Relaxed structures: I41/amd Sn(100) on Pm-3m TaIr3(100)

5 cells of Sn(100) on 6 of TaIr3(100), with [01-2] along [012]; the film is strained by +1.2% and −3.7% in the plane and +1.6% along its normal. The learned potential PET-MAD placed the film on the substrate, for up to three pairs of terminations. DFT then relaxed up to 6 Å on each side of the interface, with the rest of the substrate held and the rest of the film rigid, and the same atoms of each slab alone.

The interface (Ir54Sn40Ta18), relaxed in r2SCAN+rVV10:
112
Lattice="3.886 7.772 0 -7.772 7.772 0 0 0 34.56" pbc="T T F"
Ta -3.881 3.884 6.906
Ta 0.005 3.884 6.906
Ir -1.941 5.825 6.901
Ir 1.945 5.825 6.901
Ta -7.767 7.77 6.906
Ta -3.881 7.77 6.906
Ta 0.005 7.77 6.906
Ir -5.827 9.711 6.901
Ir -1.941 9.711 6.901
Ir 1.945 9.711 6.901
Ta -3.881 11.656 6.906
Ir -1.941 13.597 6.901
Ir 0.002 1.939 8.784
Ir -1.941 3.885 8.784
Ir -3.884 5.825 8.784
Ir 0.002 5.825 8.784
Ir -5.827 7.771 8.784
Ir -1.941 7.771 8.784
Ir 1.945 7.771 8.784
Ir -3.884 9.711 8.784
Ir 0.002 9.711 8.784
Ir -5.827 11.657 8.784
Ir -1.941 11.657 8.784
Ir -3.884 13.597 8.784
Ir -1.944 5.828 10.745
Ir 1.942 5.828 10.745
Ir -5.83 9.714 10.745
Ir -1.944 9.714 10.745
Ir 1.942 9.714 10.745
Ir -1.944 13.6 10.745
Ta 0 -0.001 10.791
Ta -3.886 3.885 10.791
Ta 0.001 3.885 10.791
Ta -3.885 7.771 10.791
Ta 0.001 7.771 10.791
Ta -3.885 11.657 10.791
Ir 0.007 1.947 12.684
Ir -1.937 3.89 12.685
Ir 1.937 3.88 12.684
Ir -3.88 5.833 12.684
Ir -0.006 5.823 12.684
Ir -5.823 7.776 12.684
Ir -1.949 7.766 12.685
Ir 1.944 7.771 12.683
Ir -3.893 9.709 12.684
Ir 0 9.714 12.681
Ir -1.943 11.657 12.683
Ir -3.886 13.6 12.681
Ir -1.929 1.955 14.628
Ir -5.815 5.843 14.628
Ir 1.93 5.814 14.628
Ir -1.956 9.701 14.628
Ta -3.883 3.887 14.682
Ta -0.001 3.887 14.699
Ir -1.943 5.828 14.672
Ta -7.769 7.773 14.68
Ta -3.885 7.77 14.698
Ta -0.003 7.77 14.682
Ir -5.829 9.714 14.67
Ta -3.888 11.656 14.679
Ir 1.943 7.774 16.463
Ir 0 9.714 16.465
Ir -1.943 11.655 16.463
Ir -3.886 13.601 16.465
Ir -0.019 1.928 16.556
Ir -1.957 3.872 16.558
Ir -3.908 5.815 16.562
Ir 0.023 5.842 16.562
Ir -5.843 7.757 16.555
Ir -1.928 7.785 16.557
Ir -3.866 9.729 16.555
Ir -5.814 11.671 16.554
Sn 0.003 3.879 18.54
Sn 2.194 6.091 18.507
Sn -3.886 7.78 18.539
Sn 1.685 9.462 18.509
Sn -1.683 9.969 18.51
Sn -2.192 13.34 18.506
Sn -3.004 4.77 18.872
Sn -0.878 6.893 18.872
Sn -6.915 8.623 18.857
Sn -4.74 10.809 18.856
Sn -0.037 4.063 21.564
Sn 2.345 6.046 21.551
Sn -3.84 7.61 21.563
Sn 1.615 9.184 21.559
Sn -1.603 10.262 21.56
Sn -2.336 13.4 21.55
Sn -3.138 4.436 21.741
Sn -0.738 7.239 21.74
Sn -7.037 8.736 21.747
Sn -4.607 10.713 21.746
Sn 0.03 3.703 24.696
Sn -3.13 4.856 24.695
Sn 2.31 6.41 24.695
Sn -0.748 6.812 24.696
Sn -3.907 7.965 24.695
Sn -6.965 8.366 24.696
Sn 1.533 9.519 24.695
Sn -1.525 9.921 24.696
Sn -4.685 11.073 24.695
Sn -2.302 13.029 24.696
Sn -0.011 4.041 27.661
Sn -3.083 4.527 27.66
Sn 2.358 6.081 27.66
Sn -0.788 7.149 27.661
Sn -3.86 7.636 27.66
Sn -7.006 8.704 27.661
Sn 1.581 9.19 27.66
Sn -1.565 10.258 27.661
Sn -4.637 10.744 27.66
Sn -2.343 13.367 27.661

The strained slab of I41/amd Sn(100) alone (Sn40), relaxed in r2SCAN+rVV10:
40
Lattice="3.886 7.772 0 -7.772 7.772 0 0 0 22.4" pbc="T T F"
Sn 0.008 3.982 6.702
Sn -3.095 4.591 6.704
Sn 2.345 6.145 6.704
Sn -0.769 7.091 6.702
Sn -3.873 7.699 6.704
Sn -6.986 8.645 6.702
Sn 1.568 9.254 6.704
Sn -1.546 10.2 6.702
Sn -4.65 10.808 6.704
Sn -2.323 13.308 6.702
Sn 0.006 3.873 9.678
Sn -3.093 4.701 9.679
Sn 2.347 6.255 9.679
Sn -0.771 6.982 9.678
Sn -3.87 7.81 9.679
Sn -6.989 8.537 9.678
Sn 1.57 9.364 9.679
Sn -1.548 10.091 9.678
Sn -4.648 10.918 9.679
Sn -2.326 13.2 9.678
Sn 0.035 3.711 12.685
Sn -3.125 4.864 12.684
Sn 2.316 6.419 12.684
Sn -0.742 6.82 12.685
Sn -3.902 7.973 12.684
Sn -6.96 8.375 12.685
Sn 1.538 9.528 12.684
Sn -1.519 9.929 12.685
Sn -4.679 11.082 12.684
Sn -2.297 13.038 12.685
Sn -3.077 4.535 15.65
Sn 2.363 6.09 15.65
Sn -3.854 7.644 15.65
Sn 1.586 9.198 15.65
Sn -4.631 10.753 15.65
Sn -0.005 4.049 15.65
Sn -0.783 7.158 15.65
Sn -7 8.712 15.65
Sn -1.56 10.267 15.65
Sn -2.337 13.376 15.65

The interface (Ir54Sn40Ta18), relaxed in r2SCAN+rVV10:
112
Lattice="3.886 7.772 0 -7.772 7.772 0 0 0 34.56" pbc="T T F"
Ir 0.003 1.944 6.85
Ir -1.939 3.883 6.85
Ir -3.883 5.83 6.85
Ir 0.003 5.83 6.85
Ir -5.825 7.769 6.85
Ir -1.939 7.769 6.85
Ir 1.947 7.769 6.85
Ir -3.883 9.716 6.85
Ir 0.003 9.716 6.85
Ir -5.825 11.655 6.85
Ir -1.939 11.655 6.85
Ir -3.883 13.602 6.85
Ta -3.885 3.887 8.636
Ta 0.001 3.886 8.636
Ta -7.771 7.772 8.636
Ta -3.885 7.772 8.636
Ta 0.001 7.772 8.636
Ta -3.885 11.659 8.636
Ir -1.944 5.827 8.678
Ir 1.942 5.827 8.678
Ir -5.83 9.713 8.678
Ir -1.944 9.713 8.678
Ir 1.942 9.713 8.678
Ir -1.944 13.599 8.678
Ir 0 1.941 10.65
Ir -3.886 5.827 10.65
Ir 0 5.827 10.65
Ir -3.886 9.713 10.65
Ir 0 9.713 10.65
Ir -3.886 13.599 10.65
Ir -1.943 3.886 10.65
Ir 1.943 3.886 10.65
Ir -5.829 7.772 10.65
Ir -1.943 7.772 10.65
Ir 1.943 7.772 10.65
Ir -1.943 11.658 10.65
Ta 0 3.885 12.535
Ta -3.886 7.771 12.534
Ta -0.001 7.774 12.536
Ta -3.887 11.661 12.534
Ta 0.001 11.653 12.534
Ta -3.886 15.54 12.536
Ir -1.944 5.83 12.589
Ir 1.942 5.834 12.592
Ir -5.828 9.713 12.589
Ir -1.941 9.716 12.593
Ir 1.944 9.709 12.592
Ir -1.945 13.599 12.593
Ir -1.96 3.885 14.54
Ir -5.813 11.659 14.541
Ir -0.005 1.94 14.561
Ir -3.897 5.84 14.56
Ir 0.004 5.831 14.562
Ir -5.833 7.771 14.566
Ir -1.941 7.772 14.567
Ir 1.943 7.772 14.595
Ir -3.876 9.703 14.56
Ir 0.003 9.705 14.559
Ir -1.943 11.658 14.579
Ir -3.89 13.61 14.559
Ta -0.001 3.885 16.335
Ta -0.007 0.027 16.401
Ta -3.898 3.901 16.374
Ta 0.006 7.744 16.4
Ta -3.887 7.772 16.395
Ta -3.875 11.643 16.374
Ir -1.955 1.965 16.509
Ir -5.846 5.846 16.497
Ir -1.954 5.814 16.453
Ir 1.954 5.806 16.51
Ir -5.82 9.73 16.453
Ir -1.928 9.697 16.499
Sn 1.609 3.67 18.631
Sn -1.61 4.108 18.632
Sn -0.073 9.844 18.601
Sn -3.812 13.475 18.602
Sn -2.041 7.405 18.672
Sn -5.73 8.144 18.674
Sn -4.405 5.39 18.776
Sn -3.369 10.16 18.779
Sn -0.937 1.067 18.925
Sn 0.945 6.718 18.926
Sn 0.03 9.557 21.65
Sn 1.643 3.354 21.692
Sn -1.662 4.433 21.693
Sn -2.333 7.563 21.739
Sn -5.452 7.996 21.741
Sn -3.931 13.776 21.65
Sn -0.769 1.45 21.818
Sn -4.686 4.906 21.76
Sn 0.753 6.335 21.817
Sn -3.105 10.652 21.761
Sn -0.755 0.98 24.805
Sn 1.526 3.688 24.804
Sn -1.532 4.089 24.805
Sn -4.692 5.242 24.804
Sn 0.749 6.796 24.804
Sn -2.309 7.198 24.805
Sn -5.469 8.351 24.804
Sn -0.028 9.905 24.804
Sn -3.086 10.307 24.805
Sn -3.863 13.416 24.805
Sn -0.795 1.318 27.77
Sn 1.574 3.358 27.77
Sn -1.572 4.427 27.77
Sn -4.644 4.913 27.77
Sn 0.796 6.467 27.77
Sn -2.35 7.536 27.77
Sn -5.421 8.022 27.77
Sn 0.019 9.576 27.77
Sn -3.127 10.645 27.77
Sn -3.904 13.753 27.77
